Relaxed structures from a DFT study of these cases:
- tetrakis(dimethylamido)hafnium adsorbed on a full inhibitor layer of butanal (bound by butanal + H* → C4H9O*; 3.0 per nm²) on hydroxylated monoclinic ZrO2(-111), with 4.5 bridging OH per nm²
- the reaction [C4H8O]H* + Hf(NMe2)4 → [C4H8O]Hf(NMe2)3* + HNMe2 (Hf(NMe2)4 = tetrakis(dimethylamido)hafnium) at a full inhibitor layer of butanal (bound by butanal + H* → C4H9O*; 3.0 per nm²) on hydroxylated monoclinic ZrO2(-111), with 4.5 bridging OH per nm²
- the reaction O-H* + Hf(NMe2)4 → O-Hf(NMe2)3* + HNMe2 (Hf(NMe2)4 = tetrakis(dimethylamido)hafnium) at a full inhibitor layer of butanal (bound by butanal + H* → C4H9O*; 3.0 per nm²) on hydroxylated monoclinic ZrO2(-111), with 4.5 bridging OH per nm²
- tetrakis(dimethylamido)hafnium adsorbed on a full inhibitor layer of butanal (bound by butanal + H* → C4H9O*; 3.0 per nm²), less one molecule per cell, on hydroxylated monoclinic ZrO2(-111), with 4.5 bridging OH per nm²
- the reaction O-H* + Hf(NMe2)4 → O-Hf(NMe2)3* + HNMe2 (Hf(NMe2)4 = tetrakis(dimethylamido)hafnium) at a full inhibitor layer of butanal (bound by butanal + H* → C4H9O*; 3.0 per nm²), less one molecule per cell, on hydroxylated monoclinic ZrO2(-111), with 4.5 bridging OH per nm²
- the reaction [C4H8O]H* + Hf(NMe2)4 → [C4H8O]Hf(NMe2)3* + HNMe2 (Hf(NMe2)4 = tetrakis(dimethylamido)hafnium) at a full inhibitor layer of butanal (bound by butanal + H* → C4H9O*; 3.0 per nm²), less one molecule per cell, on hydroxylated monoclinic ZrO2(-111), with 4.5 bridging OH per nm²

They can include metastable forms and reference structures, such as a clean host or a free molecule. Learned potentials proposed many of the starting structures, and made any amorphous part.

A slab (C20H60HfN4O81Zr36), relaxed in r2SCAN+rVV10 with the first 45 atoms held:
202
Lattice="11.9703 0 0 -4.9808 11.1149 0 0 0 30" pbc="T T F"
H 0.136 2.003 6.001
H 6.455 5.707 6.001
H 0.808 9.414 6
H 7.439 2.711 6.131
H 1.79 6.416 6.131
H -3.862 10.115 6.135
O -0.314 2.757 6.399
O 6.005 6.461 6.4
O 0.357 10.167 6.4
O 7.946 3.331 6.665
O 2.297 7.037 6.664
O -3.355 10.739 6.665
O 10.665 0.424 7.316
O 5.014 4.129 7.315
O -0.636 7.834 7.316
O 4.149 0.677 7.63
O 8.146 0.699 7.563
Zr 9.684 2.355 7.648
O -1.501 4.382 7.631
O 2.496 4.404 7.561
Zr 4.033 6.059 7.648
O -3.155 8.109 7.562
O 4.819 8.087 7.63
Zr -1.617 9.764 7.648
Zr 3.741 2.632 8.046
Zr -1.91 6.337 8.046
Zr 4.411 10.042 8.046
Zr 6.226 0.108 8.101
Zr 0.575 3.813 8.1
Zr 6.894 7.518 8.101
O 1.751 2.014 8.175
O 8.07 5.719 8.178
O 2.42 9.424 8.178
Zr 0.501 0.4 8.405
Zr 6.821 4.106 8.405
Zr 1.17 7.811 8.405
O 5.89 2.14 8.743
O 0.24 5.845 8.743
O 6.559 9.55 8.743
O -0.659 2.231 9.026
O 5.661 5.936 9.027
O 0.01 9.641 9.027
O 8.57 3.07 9.241
O 2.919 6.775 9.241
O -2.731 10.48 9.241
O 3.795 3.031 9.974
O -1.842 6.739 9.985
O 4.483 10.457 9.978
O 6.675 0.182 10.301
O 1.034 3.897 10.309
O 7.354 7.613 10.319
O 0.249 0.315 10.54
O 6.564 4.033 10.542
O 0.914 7.729 10.546
Zr -0.1 5.733 10.845
Zr 5.554 2.043 10.852
Zr 6.227 9.448 10.852
O 4.247 0.458 11.027
O -1.411 4.166 10.988
O 4.912 7.88 10.975
Zr -0.265 2.326 11.141
Zr 6.035 6.054 11.189
Zr 0.405 9.745 11.163
Zr 8.615 3.557 11.26
Zr 2.976 7.284 11.256
Zr -2.672 10.963 11.27
O 9.774 1.733 11.472
O 4.094 5.452 11.452
O -1.547 9.137 11.453
Zr 8.419 0.162 11.565
Zr 2.783 3.859 11.577
Zr -2.88 7.577 11.576
O 1.801 1.86 11.893
O 8.115 5.591 11.867
O 2.466 9.305 11.877
O 7.319 1.987 12.041
O 1.654 5.711 12.094
O -3.998 9.411 12.113
O 4.503 2.893 12.406
O 5.166 10.261 12.439
O -1.148 6.553 12.452
O -0.131 2.97 13.128
O 6.126 6.641 13.2
O 0.494 10.24 13.184
O 9.013 3.659 13.444
O 3.354 7.424 13.407
O -2.28 11.051 13.468
O 8.141 0.111 13.691
O 2.454 3.775 13.693
O -3.18 7.506 13.693
O 6.57 3.922 13.948
O 0.193 0.243 13.973
Zr 7.85 5.504 13.995
Zr 1.579 1.763 14.053
O 0.865 7.636 14.104
Zr 2.229 9.183 14.053
Zr 2.091 5.828 14.248
Zr 7.732 2.121 14.316
Zr -3.6 9.54 14.333
Zr 4.585 3.358 14.379
Zr -1.086 7.015 14.382
Zr 5.241 10.784 14.356
O 5.785 1.508 14.568
Zr -1.206 3.614 14.642
Zr -0.538 11.097 14.709
O 0.188 5.263 14.833
O 4.12 5.336 14.798
Zr 4.982 7.316 14.835
O 6.497 8.993 14.905
O 9.816 1.677 14.978
O 3.372 1.801 15.08
O -2.325 5.446 15.131
O -1.599 8.945 15.063
O 4.037 9.26 15.122
O 0.408 2.601 15.706
O 6.696 6.143 15.67
O 1.153 10.073 15.702
O 2.691 7.101 15.902
O -3.415 10.931 16.089
H 0.186 1.803 16.2
H 5.841 4.718 16.204
O 7.604 2.726 16.276
O 5.504 3.816 16.446
H 1.037 9.572 16.513
H -1.375 9.676 16.466
H 7.038 6.29 16.598
H -3.027 7.462 16.66
O -1.255 10.579 16.898
H 5.383 1.364 17.136
C 6.594 3.116 17.112
C 3.209 6.734 17.125
H 6.197 10.567 17.15
H 2.717 1.979 17.183
H 3.21 5.634 17.233
O 4.599 7.145 17.181
H 0.496 7.226 17.182
C -2.631 10.98 17.218
H 7.762 8.612 17.263
H 9.648 0.352 17.414
C 8.414 7.777 17.569
H 4.235 9.213 17.661
H 6.985 3.847 17.827
H 8.932 5.059 17.774
H 7.526 0.581 17.902
C 2.451 1.216 17.914
C 5.928 1.977 17.853
C 5.419 10.82 17.878
H 0.341 1.666 18.031
H -2.977 10.243 17.961
N 7.631 6.69 18.133
H 2.417 8.451 18.104
H 0.807 5.867 18.238
C 0.898 6.956 18.166
C 2.364 7.362 18.223
H -2.821 8.168 18.284
N 4.824 9.58 18.411
H 5.19 2.414 18.531
H 3.284 1.133 18.62
C 6.911 1.123 18.626
H 1.619 3.737 18.591
H 4.828 4.819 18.594
C 8.485 5.617 18.609
H 10.873 0.26 18.682
C 1.211 1.624 18.689
Hf 5.897 7.549 18.849
H 8.499 2.549 19.005
H 6.343 0.372 19.188
H 7.916 4.922 19.228
H -2.665 6.01 19.225
H 2.781 7.108 19.204
H 0.117 8.72 19.161
C 1.384 2.983 19.347
H -0.951 7.322 19.253
C 0.095 7.631 19.269
H 0.99 0.868 19.448
H 3.043 10.266 19.38
C 7.793 1.935 19.569
C 4.572 4.967 19.646
C 3.993 9.796 19.617
H 3.482 4.863 19.739
H 0.482 3.302 19.875
H 2.207 2.964 20.066
N 5.028 6.255 20.132
H 3.79 8.841 20.106
H 8.371 1.303 20.245
H 7.188 2.604 20.189
H 5.028 4.146 20.22
H 0.498 7.385 20.256
H 4.538 10.417 20.32
N 6.865 8.616 20.354
H 6.481 10.689 20.359
H 7.597 6.677 20.831
C 6.995 9.927 20.937
H -3.172 7.975 20.974
H -3.918 10.233 21.001
C 7.736 7.722 21.113
C 4.696 6.436 21.527
H 3.606 6.39 21.685
H 5.055 7.402 21.883
H 6.6 9.963 21.967
H 5.142 5.649 22.152
H 7.526 7.791 22.192

A slab (C18H53HfN3O81Zr36), relaxed in r2SCAN+rVV10 with the first 45 atoms held:
192
Lattice="11.9703 0 0 -4.9808 11.1149 0 0 0 30" pbc="T T F"
H 0.136 2.003 6.001
H 6.455 5.707 6.001
H 0.808 9.414 6
H 7.439 2.711 6.131
H 1.79 6.416 6.131
H -3.862 10.115 6.135
O -0.314 2.757 6.399
O 6.005 6.461 6.4
O 0.357 10.167 6.4
O 7.946 3.331 6.665
O 2.297 7.037 6.664
O -3.355 10.739 6.665
O 10.665 0.424 7.316
O 5.014 4.129 7.315
O -0.636 7.834 7.316
O 4.149 0.677 7.63
O 8.146 0.699 7.563
Zr 9.684 2.355 7.648
O -1.501 4.382 7.631
O 2.496 4.404 7.561
Zr 4.033 6.059 7.648
O -3.155 8.109 7.562
O 4.819 8.087 7.63
Zr -1.617 9.764 7.648
Zr 3.741 2.632 8.046
Zr -1.91 6.337 8.046
Zr 4.411 10.042 8.046
Zr 6.226 0.108 8.101
Zr 0.575 3.813 8.1
Zr 6.894 7.518 8.101
O 1.751 2.014 8.175
O 8.07 5.719 8.178
O 2.42 9.424 8.178
Zr 0.501 0.4 8.405
Zr 6.821 4.106 8.405
Zr 1.17 7.811 8.405
O 5.89 2.14 8.743
O 0.24 5.845 8.743
O 6.559 9.55 8.743
O -0.659 2.231 9.026
O 5.661 5.936 9.027
O 0.01 9.641 9.027
O 8.57 3.07 9.241
O 2.919 6.775 9.241
O -2.731 10.48 9.241
O 3.796 3.036 9.978
O -1.84 6.746 9.981
O 4.482 10.457 9.978
O 6.675 0.184 10.304
O 1.035 3.894 10.309
O 7.352 7.612 10.315
O 0.251 0.318 10.54
O 6.562 4.034 10.539
O 0.913 7.728 10.546
Zr -0.099 5.733 10.846
Zr 5.549 2.045 10.857
Zr 6.226 9.449 10.85
O 4.244 0.462 11.018
O -1.412 4.165 10.979
O 4.912 7.879 10.981
Zr -0.264 2.328 11.144
Zr 6.037 6.05 11.175
Zr 0.406 9.745 11.166
Zr 8.617 3.558 11.253
Zr 2.972 7.282 11.257
Zr -2.672 10.97 11.27
O 9.773 1.734 11.475
O 4.1 5.452 11.461
O -1.543 9.14 11.464
Zr 8.416 0.162 11.566
Zr 2.782 3.858 11.585
Zr -2.879 7.578 11.569
O 1.802 1.868 11.898
O 8.114 5.591 11.861
O 2.468 9.303 11.878
O 7.317 1.994 12.043
O 1.654 5.704 12.088
O -3.995 9.411 12.104
O 4.504 2.895 12.426
O -1.17 6.535 12.445
O 5.164 10.261 12.433
O -0.126 2.991 13.129
O 6.146 6.647 13.195
O 0.505 10.282 13.177
O 9.012 3.666 13.435
O 3.354 7.408 13.41
O -2.27 11.064 13.458
O 8.141 0.117 13.69
O 2.461 3.794 13.707
O -3.178 7.512 13.688
O 0.192 0.251 13.932
O 6.56 3.949 13.951
Zr 7.87 5.5 13.989
O 0.841 7.646 14
Zr 1.576 1.766 14.063
Zr 2.215 9.179 14.054
Zr 7.739 2.126 14.302
Zr 2.074 5.837 14.255
Zr -3.589 9.55 14.316
Zr 5.246 10.79 14.35
Zr 4.589 3.386 14.402
Zr -1.091 7.033 14.373
O 5.797 1.538 14.606
Zr -1.21 3.624 14.643
Zr 4.446 0.006 14.706
O 0.173 5.286 14.84
Zr 5.014 7.347 14.769
O 4.098 5.376 14.866
O 6.507 9 14.886
O 9.826 1.676 14.96
O 3.379 1.82 15.078
O -2.328 5.451 15.126
O -1.601 8.961 15.065
O 4.039 9.241 15.067
O 0.403 2.618 15.701
O 6.729 6.166 15.704
O 1.136 10.073 15.688
O 2.448 7.153 15.929
O -3.407 10.975 16.027
H 0.178 1.849 16.239
O 7.693 2.819 16.234
H 5.856 4.703 16.248
O 5.551 3.798 16.506
H 1.067 9.608 16.524
H -1.362 9.724 16.495
H 7.189 6.293 16.562
O -1.265 10.641 16.893
H -2.705 7.183 16.967
O 4.498 7.215 17.028
H 2.574 2.029 17.148
C 6.715 3.146 17.123
C 3.049 6.925 17.125
H 8.041 8.453 17.141
H 5.674 1.292 17.17
C -2.657 11.018 17.177
H 2.994 5.858 17.411
H 0.433 7.559 17.456
C -3.361 7.691 17.687
H 7.977 0.788 17.842
H 7.102 3.902 17.823
C 2.349 1.253 17.88
C 6.182 1.944 17.882
H 2.565 8.846 17.89
H 4.499 10.04 17.917
H -3.014 10.263 17.895
H 0.19 1.258 17.984
H 0.951 3.654 18.091
C 2.43 7.804 18.203
H 9.074 5.121 18.334
N 7.712 6.743 18.33
C 0.953 7.491 18.419
H -2.721 8.202 18.421
H 3.172 1.235 18.602
C 7.286 1.177 18.595
C 1.043 1.558 18.605
H 5.432 2.291 18.6
Hf 5.738 7.28 18.615
H 4.903 4.623 18.682
H 0.848 6.449 18.743
H 10.531 0.068 18.767
C 4.964 10.262 18.881
C 0.907 3.026 18.985
C 8.475 5.726 19.032
H 6.843 0.31 19.097
H 8.656 2.783 19.104
H 0.305 9.458 19.073
H 2.97 7.674 19.152
N 5.788 9.152 19.307
C 0.307 8.426 19.434
H 0.969 0.936 19.504
H -0.038 3.224 19.497
C 8.051 2.026 19.607
H 7.815 5.057 19.586
H -0.731 8.147 19.629
H 4.162 10.468 19.602
H 1.718 3.328 19.652
C 4.688 4.808 19.744
H 9.173 6.182 19.751
H 3.619 4.601 19.893
N 5.028 6.168 20.126
H 8.724 1.423 20.218
H 7.364 2.542 20.286
H 5.258 4.068 20.323
H 7.348 10.226 20.254
H 0.843 8.404 20.386
C 6.616 9.437 20.462
H 7.175 8.543 20.763
H 6.014 9.758 21.325
C 4.669 6.467 21.491
H 3.59 6.334 21.66
H 4.924 7.498 21.738
H 5.191 5.807 22.198
